Relaxed structures: I41/a BaMoO4(001) on F-43m CdS(100)

1 cell of BaMoO4(001) on 2 of CdS(100), with [010] along [001]; the film is strained by +4.9% and +4.9% in the plane and −5.4% along its normal. The learned potential PET-MAD placed the film on the substrate, for up to three pairs of terminations. DFT then relaxed up to 6 Å on each side of the interface, with the rest of the substrate held and the rest of the film rigid, and the same atoms of each slab alone.

The strained slab of I41/a BaMoO4(001) alone (6 Ba, 6 Mo and 24 O atoms), relaxed in r2SCAN+rVV10:
36
Lattice="4.1451 4.1451 0 -4.1451 4.1451 0 0 0 30.24" pbc="T T F"
O 1.82 3.499 6.749
O -1.813 4.796 6.75
Ba -2.067 2.075 7.683
Mo -2.067 6.22 7.736
O -0.539 6.548 8.648
O 0.551 1.748 8.65
O -1.443 3.771 9.673
O 1.454 4.524 9.674
Ba -4.139 4.147 10.642
Mo 0.006 4.146 10.643
O 0.372 2.705 11.62
O -0.362 5.588 11.62
O 2.448 4.777 12.65
O -2.435 3.515 12.651
Mo -2.069 2.072 13.629
Ba -2.068 6.219 13.627
O -0.627 2.44 14.606
O 0.631 5.849 14.605
O 2.704 3.78 15.634
O -2.697 4.514 15.633
Mo -4.141 4.146 16.61
Ba 0.005 4.145 16.613
O -0.362 1.443 17.59
O 0.372 6.85 17.589
O 1.71 3.515 18.621
O -1.697 4.777 18.619
Ba -2.065 2.074 19.604
Mo -2.068 6.218 19.596
O 0.626 1.694 20.561
O -0.619 6.598 20.561
O -1.525 3.822 21.611
O 1.532 4.471 21.611
Mo 0.005 4.142 22.523
Ba -4.137 4.143 22.559
O 0.258 2.706 23.495
O -0.245 5.573 23.504

The interface (6 Ba, 16 Cd, 6 Mo, 24 O and 16 S atoms), relaxed in r2SCAN+rVV10:
68
Lattice="4.1451 4.1451 0 -4.1451 4.1451 0 0 0 56" pbc="T T F"
S 1.972 4.136 7.435
Cd 2.097 2.537 9.193
Cd 2.101 5.748 9.182
S 0.008 2.068 10.596
S 0.016 6.221 10.593
Cd -4.126 4.144 12.07
Cd -0.021 4.146 12.065
S -2.072 4.145 13.523
S 2.072 4.145 13.523
Cd -2.072 2.072 14.988
Cd 2.073 2.073 14.988
S 0 2.072 16.454
S 0 6.218 16.454
Cd 0 0 17.919
Cd 0 4.145 17.919
S -2.072 4.145 19.385
S 2.072 4.145 19.385
Cd -2.072 2.072 20.85
Cd 2.072 2.072 20.85
S 0 2.072 22.316
S 0 6.218 22.316
Cd 0 0 23.782
Cd 0 4.145 23.782
S -2.072 4.145 25.247
S 2.072 4.145 25.247
Cd -1.943 2.075 26.703
Cd 1.942 2.071 26.703
S 0 6.22 27.961
S -0.001 2.075 28.328
Cd -0.188 4.354 29.574
Cd 0.184 8.086 29.573
S -2.075 4.147 31.049
O 0.714 4.916 31.684
O -0.719 7.531 31.686
Ba -0.006 2.074 32.679
Mo -0.003 6.222 32.676
O -1.347 5.693 33.704
O 1.34 6.75 33.705
O 0.664 3.721 34.702
O 3.475 4.58 34.704
Ba -2.076 4.149 35.717
Mo 2.069 4.15 35.702
O 2.435 2.709 36.678
O 1.701 5.592 36.678
O 0.366 0.636 37.708
O -0.372 3.519 37.709
Mo -0.006 2.076 38.687
Ba -0.005 6.223 38.685
O -1.451 1.708 39.664
O 1.436 2.444 39.664
O -3.523 3.784 40.692
O -0.634 4.518 40.691
Ba 2.068 4.149 41.671
Mo -2.078 4.15 41.669
O -1.71 2.709 42.647
O -2.444 5.592 42.648
O 0.366 4.781 43.677
O -0.372 7.664 43.679
Ba -0.002 2.078 44.662
Mo -0.005 6.222 44.654
O -1.456 5.843 45.619
O 1.444 6.602 45.62
O 0.538 3.826 46.669
O 3.595 4.476 46.669
Ba -2.074 4.147 47.617
Mo 2.068 4.146 47.581
O 2.321 2.71 48.553
O 1.818 5.577 48.562
